Relaxed crystal structures

Ba3SrNb2O9 (P63/mmc), relaxed in r2SCAN+rVV10:
{"group": "P6_3/mmc", "cell": {"a": 5.998, "c": 15.782}, "sites": [["Ba", "2b", 0, 0, 0.25], ["Ba", "4f", "1/3", "2/3", 0.1244], ["Sr", "2a", 0, 0, 0], ["Nb", "4f", "1/3", "2/3", 0.6558], ["O", "6h", 0.5162, 0.0324, 0.25], ["O", "12k", 0.1724, 0.3448, 0.6023]]}

Ba3SrNb2O9 (P63/m), relaxed in r2SCAN+rVV10:
{"group": "P6_3/m", "cell": {"a": 6.056, "c": 15.394}, "sites": [["Ba", "2a", 0, 0, 0.25], ["Ba", "4f", "1/3", "2/3", 0.1207], ["Sr", "2b", 0, 0, 0], ["Nb", "4f", "1/3", "2/3", 0.6538], ["O", "6h", 0.5655, 0.0411, 0.25], ["O", "12i", 0.2378, 0.3531, 0.5989]]}

Ba3SrTa2O9 (P63/m), relaxed in r2SCAN+rVV10:
{"group": "P6_3/m", "cell": {"a": 6.065, "c": 15.341}, "sites": [["Ba", "2a", 0, 0, 0.25], ["Ba", "4f", "1/3", "2/3", 0.1176], ["Sr", "2b", 0, 0, 0], ["Ta", "4f", "1/3", "2/3", 0.6541], ["O", "6h", 0.5686, 0.0441, 0.25], ["O", "12i", 0.2403, 0.3546, 0.5979]]}

Ba3SrTa2O9 (P-3m1), relaxed in r2SCAN+rVV10:
{"group": "P-3m1", "cell": {"a": 5.946, "c": 7.512}, "sites": [["Ba", "1b", 0, 0, 0.5], ["Ba", "2d", "1/3", "2/3", 0.8168], ["Sr", "1a", 0, 0, 0], ["Ta", "2d", "1/3", "2/3", 0.3362], ["O", "3f", 0.5, 0, 0.5], ["O", "6i", 0.1783, 0.3566, 0.1986]]}

Ba3SnTa2O9 (P63/m), relaxed in r2SCAN+rVV10:
{"group": "P6_3/m", "cell": {"a": 6.053, "c": 15.254}, "sites": [["Ba", "2a", 0, 0, 0.25], ["Ba", "4f", "1/3", "2/3", 0.1136], ["Sn", "2b", 0, 0, 0], ["Ta", "4f", "1/3", "2/3", 0.6543], ["O", "6h", 0.4779, 0.0437, 0.25], ["O", "12i", 0.1149, 0.3528, 0.5974]]}

Ba3Ge2SiO9 (C2/c), relaxed in r2SCAN+rVV10:
{"group": "C2/c", "cell": {"a": 13.1, "b": 7.554, "c": 11.518, "beta": 111.72}, "sites": [["Ba", "8f", 0.0849, 0.2351, 0.4988], ["Ba", "4c", 0.25, 0.25, 0], ["Si", "4e", 0, 0.8268, 0.25], ["Ge", "8f", 0.1234, 0.459, 0.2463], ["O", "8f", 0.1249, 0.4127, 0.1014], ["O", "8f", 0.2229, 0.4114, 0.3888], ["O", "8f", 0.1022, 0.6947, 0.2488], ["O", "4e", 0, 0.3581, 0.25], ["O", "8f", 0.0438, 0.9277, 0.3815]]}

Ba3TiGe2O9 (C2/c), relaxed in r2SCAN+rVV10:
{"group": "C2/c", "cell": {"a": 13.147, "b": 7.69, "c": 11.672, "beta": 111.61}, "sites": [["Ba", "8f", 0.0872, 0.2445, 0.4992], ["Ba", "4c", 0.25, 0.25, 0], ["Ti", "4e", 0, 0.832, 0.25], ["Ge", "8f", 0.1262, 0.4543, 0.2468], ["O", "8f", 0.1258, 0.4043, 0.1032], ["O", "8f", 0.222, 0.4047, 0.3892], ["O", "8f", 0.1126, 0.6873, 0.248], ["O", "4e", 0, 0.3647, 0.25], ["O", "8f", 0.0497, 0.9391, 0.3939]]}

Ba3SnSi2O9 (C2/c), relaxed in r2SCAN+rVV10:
{"group": "C2/c", "cell": {"a": 12.941, "b": 7.563, "c": 11.69, "beta": 111.12}, "sites": [["Ba", "8f", 0.0911, 0.2552, 0.5008], ["Ba", "4c", 0.25, 0.25, 0], ["Sn", "4e", 0, 0.8474, 0.25], ["Si", "8f", 0.1227, 0.4594, 0.2473], ["O", "8f", 0.1266, 0.4034, 0.1165], ["O", "8f", 0.2137, 0.4008, 0.3762], ["O", "8f", 0.1184, 0.6802, 0.2485], ["O", "4e", 0, 0.3898, 0.25], ["O", "8f", 0.0569, 0.937, 0.4124]]}

RaBa3Ta2O9 (P-3c1), relaxed in r2SCAN+rVV10:
{"group": "P-3c1", "cell": {"a": 5.988, "c": 16.095}, "sites": [["Ra", "2a", 0, 0, 0.25], ["Ba", "2b", 0, 0, 0], ["Ba", "4d", "1/3", "2/3", 0.3876], ["Ta", "4d", "1/3", "2/3", 0.1694], ["O", "6f", 0.4759, 0, 0.25], ["O", "12g", 0.2271, 0.3589, 0.1086]]}

Ba3Sc2WO9 (P-3m1), relaxed in r2SCAN+rVV10:
{"group": "P-3m1", "cell": {"a": 5.803, "c": 7.124}, "sites": [["Ba", "1b", 0, 0, 0.5], ["Ba", "2d", "1/3", "2/3", 0.8239], ["W", "1a", 0, 0, 0], ["Sc", "2d", "1/3", "2/3", 0.3424], ["O", "3f", 0.5, 0, 0.5], ["O", "6i", 0.1574, 0.3148, 0.1548]]}

Ba3GeSi2O9 (C2/c), relaxed in r2SCAN+rVV10:
{"group": "C2/c", "cell": {"a": 12.925, "b": 7.528, "c": 11.437, "beta": 111.59}, "sites": [["Ba", "8f", 0.0891, 0.2449, 0.4996], ["Ba", "4c", 0.25, 0.25, 0], ["Ge", "4e", 0, 0.8292, 0.25], ["Si", "8f", 0.1207, 0.4612, 0.2468], ["O", "8f", 0.1257, 0.4081, 0.1137], ["O", "8f", 0.2149, 0.4078, 0.3785], ["O", "8f", 0.1094, 0.683, 0.248], ["O", "4e", 0, 0.3842, 0.25], ["O", "8f", 0.0489, 0.9309, 0.3938]]}
